Relaxed structures from a DFT study of N on O's site next to N on O's site in GeO2 (P42/mnm)

They can include metastable forms, forms that only their symmetry keeps from distorting, and reference structures, such as a clean host or a free molecule. Many lattices were held, and may come from another functional. Learned potentials proposed many of the starting structures, and made any amorphous part.

A supercell with the defect (48 Ge, 2 N and 94 O atoms, charge +2), relaxed in r2SCAN:
144
Lattice="0 8.8233 8.6103 8.8233 0 -8.6103 0 8.8233 -8.6103" pbc="T T T"
O 7.514 7.476 -14.367
Ge 8.814 8.836 -14.32
O 7.963 5.279 -12.912
Ge 6.618 6.624 -12.911
O 7.97 9.675 -12.902
Ge 6.617 10.987 -12.912
Ge 8.811 4.413 -11.484
O 7.451 7.492 -11.467
Ge 4.382 8.803 -11.467
O 7.481 11.874 -11.494
Ge 8.807 13.202 -11.499
O 5.76 10.144 -11.448
Ge 6.653 11.059 -10.065
O 7.96 5.276 -10.048
Ge 6.617 6.606 -10.039
O 5.183 7.924 -9.988
O 3.517 9.632 -9.996
O 7.974 9.693 -10.041
O 5.287 12.378 -10.038
O 8.004 14.107 -10.046
O 7.476 3.055 -8.627
Ge 8.816 4.413 -8.62
O 5.772 5.723 -8.611
O 7.439 7.494 -8.607
Ge 4.557 8.989 -8.608
O 5.823 10.227 -8.607
O 3.091 11.886 -8.615
O 7.49 11.901 -8.608
Ge 4.429 13.247 -8.605
O 5.784 14.586 -8.614
N 2.041 7.741 -7.952
N 0.987 8.158 -7.453
O 7.943 0.864 -7.163
Ge 6.62 2.199 -7.172
O 5.296 3.515 -7.177
O 3.694 5.188 -7.157
O 7.961 5.26 -7.181
Ge 6.623 6.587 -7.181
O 5.158 7.903 -7.224
O 3.522 9.638 -7.21
O 7.966 9.7 -7.185
Ge 2.187 11.074 -7.199
Ge 6.646 11.064 -7.156
O 5.287 12.386 -7.174
O 7.999 14.109 -7.18
Ge 6.619 15.45 -7.184
Ge 2.368 6.259 -6.956
O 7.439 7.486 -5.764
Ge 8.814 8.827 -5.766
O 1.357 10.145 -5.776
O 5.745 10.164 -5.768
O 3.066 11.871 -5.756
O 5.755 1.336 -5.73
O 7.467 3.05 -5.734
O 3.083 3.056 -5.734
Ge 4.502 4.323 -5.686
Ge 8.811 4.405 -5.743
O 1.306 5.747 -5.659
O 5.762 5.742 -5.735
Ge 4.398 8.797 -5.731
O 7.462 11.89 -5.726
Ge 4.418 13.242 -5.748
Ge 8.786 13.205 -5.728
O 5.779 14.595 -5.743
O 3.094 7.394 -5.635
O 5.298 3.517 -4.258
O 3.564 5.227 -4.294
O 7.958 5.258 -4.314
Ge 6.616 6.614 -4.309
O 0.863 7.963 -4.288
O 5.277 7.972 -4.303
O 3.543 9.667 -4.312
O 7.953 9.687 -4.335
Ge 2.211 11.026 -4.313
Ge 6.584 11.024 -4.306
O 0.849 12.352 -4.324
O 5.254 12.39 -4.313
O 3.549 14.11 -4.321
O 5.256 16.777 -4.292
Ge 2.226 6.626 -4.209
O 3.079 3.044 -2.864
O 5.768 5.753 -2.868
O 7.469 7.475 -2.891
Ge 0.008 8.82 -2.851
Ge 4.419 8.826 -2.863
Ge 8.82 8.822 -2.934
O 1.359 10.168 -2.876
O 5.736 10.187 -2.88
O 3.057 11.909 -2.874
O 7.45 11.902 -2.887
Ge 4.386 13.275 -2.886
O 1.323 14.539 -2.931
O 5.748 14.596 -2.866
Ge 4.415 4.413 -2.846
O 1.351 5.763 -2.84
O 3.078 7.476 -2.819
O 3.012 16.282 -2.845
O 0.856 3.581 -1.452
O 7.921 9.716 -1.527
Ge 6.59 11.061 -1.456
O 5.251 12.388 -1.471
Ge 2.039 15.38 -1.506
O 0.796 16.782 -1.503
Ge 2.194 2.241 -1.447
O 3.56 5.266 -1.42
Ge 2.208 6.615 -1.398
Ge 6.628 6.62 -1.445
O 0.852 7.963 -1.422
O 5.283 7.971 -1.432
O 3.563 9.688 -1.432
Ge 2.212 11.026 -1.441
O 0.854 12.365 -1.446
O 3.553 14.168 -1.395
Ge 8.697 8.972 -0.1
O 1.295 1.453 -0.048
O 1.346 5.757 0.011
O 3.067 7.477 0.014
O 7.491 7.492 -0.005
Ge 0.005 8.831 0
Ge 4.421 8.824 0.001
O 1.356 10.181 0.001
O 5.772 10.174 -0.015
O 3.071 11.896 -0.002
Ge -0.001 13.207 -0.003
Ge 4.456 13.179 -0.031
O 1.453 14.49 0.013
O 0.847 3.564 1.431
O 3.565 5.271 1.436
Ge 2.204 6.616 1.435
O 0.846 7.966 1.426
O 5.28 7.971 1.438
O 3.568 9.683 1.436
Ge 2.221 11.014 1.436
O 0.879 12.394 1.451
O 1.345 5.755 2.858
O 3.061 7.48 2.862
Ge 4.411 8.819 2.876
O 1.352 10.175 2.865
Ge 2.199 6.621 4.27
O 0.846 7.958 4.266
O 3.546 9.664 4.319
Ge 2.203 11.024 4.305
O 0.851 12.374 4.309
O 1.349 10.169 5.733
